Relaxed surfaces of LaOC3 (P-3m1)

Miller indices refer to the conventional cell with roughly a = 4.3 Å, c = 7.9 Å. A slab's termination, or an adsorbate's site, needn't be the most stable one. Unless it was free, the lattice is the bulk crystal's, which may come from another functional.

A (0001) slab (12 C, 4 La and 4 O atoms), relaxed in r2SCAN+rVV10 with the first 8 atoms held:
20
Lattice="4.2723 0 0 -2.1362 3.6999 0 0 0 28.9904" pbc="T T F"
C 1.426 0 13.234
C 2.846 0 13.234
C -0.713 1.235 13.234
C 0.713 1.235 13.234
C -1.423 2.465 13.234
C 1.423 2.465 13.234
La 0 2.467 15.756
O 2.136 1.233 16.313
La 0 2.467 7.959
O 2.136 1.233 8.326
O 0 2.467 10.152
La 2.136 1.233 10.767
O 0 2.467 18.111
La 2.136 1.233 18.625
C 1.425 0 21.22
C 2.848 0 21.22
C -0.713 1.234 21.22
C 0.713 1.234 21.22
C -1.424 2.466 21.22
C 1.424 2.466 21.22

A (11-23) slab (42 C, 14 La and 14 O atoms), relaxed in r2SCAN+rVV10:
70
Lattice="7.3999 0 0 3.6999 10.2008 0 0 0 27.4285" pbc="T T F"
La 2.891 0.927 8.323
O 4.976 1.938 8.415
C 3.699 8.626 8.594
C 6.172 8.67 8.644
C 8.61 8.69 8.661
C 4.928 8.046 8.991
C 7.399 8.043 9.024
C 9.854 8.036 8.997
La 6.312 0.424 9.577
La 4.896 3.794 9.74
O 2.889 2.912 9.875
C 4.931 6.942 9.948
C 7.401 6.936 9.955
C 9.853 6.956 9.971
O 1.322 0.699 10.205
C 3.691 6.486 10.512
C 6.164 6.475 10.501
C 8.632 6.48 10.516
O 6.238 2.363 11.1
La 6.246 9.216 11.34
La 1.309 2.636 11.493
O 8.645 9.8 11.642
C 3.696 5.631 11.663
C 6.164 5.65 11.678
C 8.635 5.62 11.66
C 2.465 5.214 12.255
C 4.927 5.213 12.255
C 7.399 5.208 12.258
La 9.896 8.111 12.737
O 2.557 0.934 12.867
La 4.939 1.535 13.008
O 4.835 8.48 13.188
C 2.469 4.368 13.417
C 4.932 4.37 13.419
C 7.399 4.39 13.427
C 3.701 3.934 14.002
C 6.168 3.954 14.01
C 8.631 3.955 14.012
O 9.965 10.044 14.241
La 6.161 6.788 14.42
O 8.543 7.389 14.562
La 1.204 0.213 14.691
C 1.235 3.109 15.173
C 3.701 3.115 15.17
C 6.172 3.11 15.173
C 2.465 2.704 15.769
C 4.936 2.674 15.75
C 7.404 2.693 15.765
O 6.155 8.724 15.786
La 2.391 5.688 15.936
La 8.554 9.308 16.089
O 4.861 5.96 16.328
C 2.468 1.843 16.912
C 4.936 1.848 16.927
C 7.408 1.837 16.917
O 9.778 7.625 17.224
C 1.247 1.368 17.457
C 3.699 1.387 17.473
C 6.169 1.382 17.481
O 8.211 5.411 17.553
La 6.204 4.53 17.689
La 4.788 7.899 17.852
C 1.246 0.288 18.432
C 3.701 0.28 18.405
C 6.172 0.278 18.438
C 6.19 9.834 18.768
C 3.701 9.898 18.835
C 8.627 9.854 18.785
O 6.123 6.386 19.014
La 8.209 7.396 19.106

A (10-13) slab (60 C, 20 La and 20 O atoms), relaxed in r2SCAN+rVV10:
100
Lattice="8.5446 0 0 2.1362 13.6452 0 0 0 26.3999" pbc="T T F"
C 1.443 0.269 8.194
C 2.83 0.269 8.194
C 2.842 12.735 8.577
C 5.703 12.735 8.579
La 4.239 2.345 8.707
La 8.573 2.342 8.704
C 7.098 12.873 8.761
C 9.991 12.873 8.757
C 3.559 11.573 9.045
C 4.985 11.573 9.045
C 7.811 11.714 9.187
C 9.279 11.715 9.187
O 6.406 2.244 9.69
O 2.136 5.715 9.699
O 6.408 5.722 9.706
La 4.271 6.4 9.77
La 8.546 6.401 9.752
C 2.848 10.556 9.753
C 5.697 10.555 9.752
C 7.124 10.589 9.771
C 9.966 10.59 9.773
O 2.136 2.33 9.885
O 4.278 4.032 10.505
O 8.538 4.032 10.492
C 3.557 9.54 10.476
C 4.987 9.54 10.476
C 7.831 9.558 10.48
C 9.259 9.559 10.48
La 2.134 0.158 10.833
La 6.409 0.174 10.762
C 1.421 8.586 11.267
C 2.851 8.584 11.272
C 5.695 8.585 11.27
C 7.123 8.587 11.265
La 2.133 3.999 11.497
La 6.411 3.976 11.453
O 6.376 13.299 11.85
O 2.168 13.301 11.851
C 3.552 7.65 12.111
C 4.993 7.647 12.109
C 7.823 7.642 12.093
C 9.267 7.645 12.095
O 6.407 1.633 12.736
La 2.141 11.046 12.67
La 6.403 11.049 12.674
O 2.137 1.588 12.781
C 1.417 6.608 12.805
C 2.855 6.615 12.816
C 5.689 6.608 12.804
C 7.128 6.602 12.794
C 3.552 5.64 13.606
C 4.992 5.634 13.596
C 7.825 5.627 13.584
C 9.264 5.633 13.595
O 8.544 10.654 13.619
La 4.278 1.193 13.726
La 8.54 1.196 13.73
O 4.274 10.608 13.663
C 1.414 4.597 14.305
C 2.858 4.6 14.307
C 5.688 4.595 14.291
C 7.129 4.592 14.289
O 2.104 12.586 14.549
O 6.441 12.588 14.55
La 8.548 8.242 14.903
La 4.27 8.266 14.947
C 0.715 3.656 15.133
C 3.557 3.655 15.135
C 4.986 3.657 15.13
C 7.83 3.658 15.127
La 4.272 12.068 15.638
La 8.546 12.084 15.567
C 1.422 2.683 15.92
C 2.85 2.683 15.92
C 5.693 2.702 15.924
C 7.124 2.701 15.924
O 2.143 8.21 15.908
O 6.403 8.209 15.895
O 8.545 9.911 16.515
C 0.715 1.651 16.627
C 3.557 1.653 16.629
C 4.984 1.687 16.648
C 7.833 1.686 16.647
La 2.135 5.841 16.648
La 6.41 5.842 16.63
O 4.273 6.52 16.694
O 8.545 6.527 16.701
O 4.275 9.998 16.71
C 1.402 0.527 17.213
C 2.87 0.528 17.213
C 5.695 0.669 17.355
C 7.122 0.669 17.355
C 2.826 13.014 17.643
C 5.719 13.014 17.639
La 2.108 9.899 17.696
La 6.442 9.897 17.693
C 7.114 13.152 17.821
C 9.975 13.152 17.823
C 7.85 11.972 18.206
C 9.238 11.973 18.206

A (01-12) slab (24 C, 8 La and 8 O atoms), relaxed in r2SCAN+rVV10 with the first 16 atoms held:
40
Lattice="4.2723 0 0 0 10.851 0 0 0 26.169" pbc="T T F"
La 0 10.688 11.344
C 1.423 3.365 11.429
C 2.849 3.365 11.429
C 0.713 4.204 12.329
C 3.559 4.204 12.329
La 2.136 7.732 12.414
O 0 8.98 12.937
C 1.426 5.046 13.232
C 2.846 5.046 13.232
O 0 1.112 13.528
La 2.136 2.36 14.05
C 0.713 5.888 14.135
C 3.559 5.888 14.135
C 1.423 6.727 15.035
C 2.849 6.727 15.035
La 0 10.255 15.12
C 1.462 10.657 8.116
C 2.81 10.657 8.116
O 0 7.167 8.508
La 2.136 8.268 8.609
C 0.716 0.869 8.669
C 3.556 0.869 8.669
C 1.422 1.784 9.507
C 2.85 1.784 9.507
La 0 5.476 9.943
C 0.713 2.599 10.445
C 3.559 2.599 10.445
O 2.136 6.497 10.372
O 2.136 9.55 10.953
O 2.136 0.48 15.454
C 0.719 7.529 16.022
C 3.553 7.529 16.022
O 2.136 3.463 16.153
La 0 4.155 16.655
C 1.413 8.422 16.906
C 2.859 8.422 16.906
C 0.702 9.491 17.564
C 3.571 9.491 17.564
La 2.136 0.987 17.743
O 0 2.139 17.676

A (10-13) slab (30 C, 10 La and 10 O atoms), relaxed in r2SCAN+rVV10 with the first 20 atoms held:
50
Lattice="4.2723 0 0 2.1362 13.6452 0 0 0 26.0351" pbc="T T F"
C 1.423 8.63 11.406
C 2.849 8.63 11.406
La 2.136 4.152 11.507
O 2.136 13.429 11.759
C 3.562 7.626 12.124
C 4.983 7.626 12.124
O 2.136 1.822 12.489
La 2.136 11.099 12.741
C 1.423 6.621 12.842
C 2.849 6.621 12.842
C 3.559 5.621 13.558
C 4.985 5.621 13.558
La 4.272 1.142 13.659
O 4.272 10.42 13.911
C 1.426 4.616 14.276
C 2.846 4.616 14.276
O 2.136 12.458 14.641
La 4.272 8.09 14.893
C 0.713 3.612 14.994
C 3.559 3.612 14.994
C 1.43 0.256 8.171
C 2.843 0.256 8.171
C 2.863 12.692 8.494
C 5.682 12.692 8.494
La 4.272 2.506 8.641
C 3.554 11.609 9.114
C 4.991 11.609 9.114
O 2.136 5.888 9.429
O 2.136 2.496 9.734
La 4.272 6.536 9.699
C 2.847 10.602 9.864
C 5.698 10.602 9.864
O 4.272 4.289 10.517
C 3.557 9.612 10.624
C 4.987 9.612 10.624
La 2.136 0.302 10.735
O 2.136 7.903 15.727
La 4.272 12.018 15.659
C 1.419 2.626 15.772
C 2.853 2.626 15.772
C 0.715 1.613 16.52
C 3.558 1.613 16.52
La 2.136 5.801 16.705
O 4.272 6.414 16.849
O 4.272 10.144 17.055
C 1.421 0.565 17.212
C 2.851 0.565 17.212
C 2.823 13.044 17.649
C 5.722 13.044 17.649
La 2.136 10.636 18.025

A (01-13) slab (30 C, 10 La and 10 O atoms), relaxed in r2SCAN+rVV10 with the first 18 atoms held:
50
Lattice="4.2723 0 0 -2.1362 13.6452 0 0 0 26.4121" pbc="T T F"
C 0.713 1.005 11.772
C 3.559 1.005 11.772
La 0 5.48 11.872
O 2.136 6.807 12.136
O 2.136 9.848 12.124
La 0 11.175 12.389
C 1.423 2.005 12.488
C 2.849 2.005 12.488
C 0.71 3.01 13.206
C 3.562 3.01 13.206
C 1.423 4.014 13.924
C 2.849 4.014 13.924
La 2.136 8.49 14.024
O 0 9.817 14.288
O 0 12.858 14.276
La 0 0.539 14.541
C -0.713 5.015 14.64
C 0.713 5.015 14.64
O 2.136 4.676 8.229
La 0 5.567 8.197
C -0.682 9.412 8.486
C 0.682 9.412 8.486
C -1.421 10.597 8.851
C 1.421 10.597 8.851
C -0.714 11.662 9.514
C 0.714 11.662 9.514
La 2.136 2.911 9.901
O 0 3.91 9.939
O 0 6.833 10.017
La 2.136 8.239 10.216
C -1.427 12.68 10.228
C 1.427 12.68 10.228
C 1.422 0.044 10.962
C 2.85 0.044 10.962
C 1.422 5.975 15.45
C 2.85 5.975 15.45
C -0.71 6.985 16.184
C 0.71 6.985 16.184
La 0 11.426 16.196
O 2.136 12.832 16.395
O 0 2.11 16.473
La 2.136 3.108 16.511
C 1.422 8.003 16.899
C 2.85 8.003 16.899
C -0.715 9.068 17.561
C 0.715 9.068 17.561
C -1.454 10.253 17.926
C 1.454 10.253 17.926
La 0 0.453 18.215
O 2.136 1.344 18.183

A (10-11) slab (24 C, 8 La and 8 O atoms), relaxed in r2SCAN+rVV10:
40
Lattice="4.2723 0 0 2.1362 8.7565 0 0 0 28.0399" pbc="T T F"
La 2.136 1.583 8.062
C 3.586 8.038 8.102
C 4.958 8.038 8.102
C 2.846 7.161 8.935
C 5.699 7.161 8.935
O 4.272 1.567 9.404
O 2.136 3.422 9.493
C 3.557 6.567 10.032
C 4.988 6.567 10.032
La 4.272 3.691 10.341
La 4.272 0.107 11.212
C 2.846 6.098 11.182
C 5.699 6.098 11.182
O 4.272 2.212 12.344
C 3.557 5.634 12.333
C 4.988 5.634 12.333
O 2.136 0.136 12.525
La 2.136 2.289 13.538
C 1.422 5.099 13.455
C 2.851 5.099 13.455
La 4.272 7.407 14.502
C 3.558 4.597 14.585
C 4.987 4.597 14.585
O 2.136 0.804 15.515
C 1.421 4.063 15.707
C 2.851 4.063 15.707
O 2.136 7.484 15.696
La 4.272 0.833 16.828
C 3.563 3.598 16.858
C 4.982 3.598 16.858
La 2.136 6.005 17.699
C 1.421 3.129 18.007
C 2.852 3.129 18.007
O 4.272 6.274 18.547
O 2.136 8.129 18.636
C 0.71 2.536 19.105
C 3.563 2.536 19.105
C 1.45 1.659 19.938
C 2.822 1.659 19.938
La 4.272 8.113 19.978

A (02-23) slab (42 C, 14 La and 14 O atoms), relaxed in r2SCAN+rVV10 with the first 28 atoms held:
70
Lattice="4.2723 0 0 -2.1362 19.3689 0 0 0 26.7664" pbc="T T F"
O 0 14.681 11.366
La 2.136 7.971 11.544
C 1.423 1.413 11.613
C 2.849 1.413 11.613
C -0.713 11.452 12.121
C 0.713 11.452 12.121
La 0 4.894 12.19
O 0 17.553 12.368
C 0.71 2.12 12.625
C 3.562 2.12 12.625
O 2.136 6.057 12.882
C 1.423 12.157 13.129
C 2.849 12.157 13.129
La 2.136 18.715 13.06
C 1.423 2.828 13.637
C 2.849 2.828 13.637
La 0 15.639 13.706
O 2.136 8.928 13.884
C -0.71 12.865 14.141
C 0.71 12.865 14.141
O 2.136 16.802 14.398
C 0.713 3.533 14.645
C 3.559 3.533 14.645
La 0 10.091 14.576
La 2.136 7.015 15.222
C -1.423 13.573 15.153
C 1.423 13.573 15.153
O 0 0.304 15.4
O 2.136 4.876 8.217
C -0.676 8.384 8.354
C 0.676 8.384 8.354
La 0 5.965 8.489
C -1.478 18.624 8.62
C 1.478 18.624 8.62
C 1.42 9.372 9.036
C 2.853 9.372 9.036
La 2.136 3.006 9.39
C 1.428 0.112 9.475
C 2.844 0.112 9.475
O 2.136 15.675 9.782
La 0 16.739 9.949
O 0 3.965 10.002
C -0.716 10.157 9.998
C 0.716 10.157 9.998
C 0.714 0.758 10.555
C 3.558 0.758 10.555
La 2.136 13.777 10.889
O 0 6.905 11.009
C 1.425 10.827 11.042
C 2.848 10.827 11.042
C 1.418 4.194 15.737
C 2.854 4.194 15.737
O 0 8.047 15.705
La 2.136 1.21 15.889
C -0.715 14.183 16.235
C 0.715 14.183 16.235
C 0.72 4.955 16.743
C 3.553 4.955 16.743
O 0 10.898 16.799
La 2.136 17.614 16.827
O 0 18.688 17.004
C -1.426 14.834 17.31
C 1.426 14.834 17.31
La 2.136 11.552 17.388
C 1.436 5.931 17.535
C 2.836 5.931 17.535
La 0 8.25 18.036
C -0.662 15.727 18.127
C 0.662 15.727 18.127
O 2.136 9.407 18.163

A (01-11) slab (24 C, 8 La and 8 O atoms), relaxed in r2SCAN+rVV10:
40
Lattice="4.2723 0 0 -2.1362 8.7565 0 0 0 27.9387" pbc="T T F"
C 1.478 0.979 7.848
C 2.794 0.979 7.848
O 0 6.687 8.628
C 0.708 1.693 8.825
C 3.564 1.693 8.825
La 2.136 7.697 8.928
La 0 4.612 9.368
C 1.423 2.136 10.001
C 2.849 2.136 10.001
O 2.136 5.427 10.071
C 0.712 2.59 11.159
C 3.561 2.59 11.159
O 2.136 8.141 11.457
La 2.136 0.337 12.242
C 1.424 3.14 12.272
C 2.848 3.14 12.272
La 2.136 5.954 12.438
O 0 6.983 13.276
C -0.715 3.655 13.408
C 0.715 3.655 13.408
C 1.421 4.162 14.531
C 2.851 4.162 14.531
O 2.136 0.834 14.662
La 0 1.863 15.5
C -0.712 4.676 15.667
C 0.712 4.676 15.667
La 0 7.479 15.696
O 2.136 8.432 16.482
C 1.424 5.227 16.78
C 2.848 5.227 16.78
O 0 2.39 17.868
C -0.713 5.681 17.938
C 0.713 5.681 17.938
La 2.136 3.205 18.571
La 0 0.12 19.01
C -1.428 6.124 19.114
C 1.428 6.124 19.114
O 2.136 1.13 19.31
C -0.658 6.838 20.091
C 0.658 6.838 20.091

A (03-34) slab (60 C, 20 La and 20 O atoms), relaxed in r2SCAN+rVV10 with the first 46 atoms held:
100
Lattice="4.2723 0 0 0 28.0342 0 0 0 27.0535" pbc="T T F"
C 1.423 1.301 11.431
C 2.849 1.301 11.431
C 1.426 10.647 11.432
C 2.846 10.647 11.432
C 1.423 19.992 11.433
C 2.849 19.992 11.433
La 2.136 7.854 11.716
O 0 14.564 11.901
O 2.136 26.07 12.01
La 0 4.747 12.195
C 0.71 1.953 12.479
C 3.562 1.953 12.479
C 0.713 11.299 12.481
C 3.559 11.299 12.481
C 0.713 20.642 12.478
C 3.559 20.642 12.478
La 0 27.194 12.763
O 2.136 5.87 12.949
O 0 17.377 13.057
La 2.136 24.087 13.243
C 1.423 2.605 13.528
C 2.849 2.605 13.528
C 1.423 11.948 13.525
C 2.849 11.948 13.525
C 1.426 21.294 13.527
C 2.846 21.294 13.527
La 2.136 18.5 13.811
O 0 25.211 13.996
O 2.136 8.683 14.105
La 0 15.394 14.29
C 0.713 3.255 14.573
C 3.559 3.255 14.573
C 0.71 12.6 14.574
C 3.562 12.6 14.574
C 0.713 21.946 14.576
C 3.559 21.946 14.576
La 0 9.807 14.858
O 2.136 16.517 15.044
O 0 28.024 15.152
La 2.136 6.7 15.337
C 1.426 3.907 15.622
C 2.846 3.907 15.622
C 1.423 13.252 15.623
C 2.849 13.252 15.623
C 1.423 22.595 15.62
C 2.849 22.595 15.62
O 2.136 4.943 8.234
C 0.66 27.293 8.36
C 3.612 27.293 8.36
C 0.675 8.441 8.542
C 3.598 8.441 8.542
La 0 6.01 8.566
C 1.428 0.095 9.238
C 2.844 0.095 9.238
La 2.136 3.005 9.294
C 1.42 9.361 9.31
C 2.853 9.361 9.31
C 1.476 18.611 9.41
C 2.797 18.611 9.41
O 0 24.298 9.373
La 2.136 25.367 9.586
O 0 3.925 9.957
C 0.715 0.7 10.342
C 3.558 0.7 10.342
C 0.716 10.06 10.337
C 3.556 10.06 10.337
O 2.136 15.588 10.341
C 0.708 19.412 10.314
C 3.564 19.412 10.314
La 0 22.336 10.348
La 0 16.658 10.594
O 2.136 23.212 10.988
O 0 6.8 11.103
La 2.136 13.657 11.361
La 2.136 0.892 15.697
O 0 7.712 15.881
O 2.136 19.375 16.065
La 0 25.925 16.458
C 0.722 4.584 16.691
C 3.55 4.584 16.691
C 0.715 13.809 16.733
C 3.557 13.809 16.733
La 0 20.247 16.707
C 0.709 23.174 16.741
C 3.564 23.174 16.741
O 2.136 26.996 16.717
O 0 10.498 17.123
La 2.136 17.218 17.477
C 1.435 5.487 17.566
C 2.837 5.487 17.566
C 1.475 23.975 17.646
C 2.797 23.975 17.646
O 0 18.292 17.695
La 2.136 11.106 17.75
C 1.426 14.42 17.832
C 2.847 14.42 17.832
La 0 7.769 18.214
O 2.136 8.925 18.403
C 0.663 15.288 18.675
C 3.609 15.288 18.675
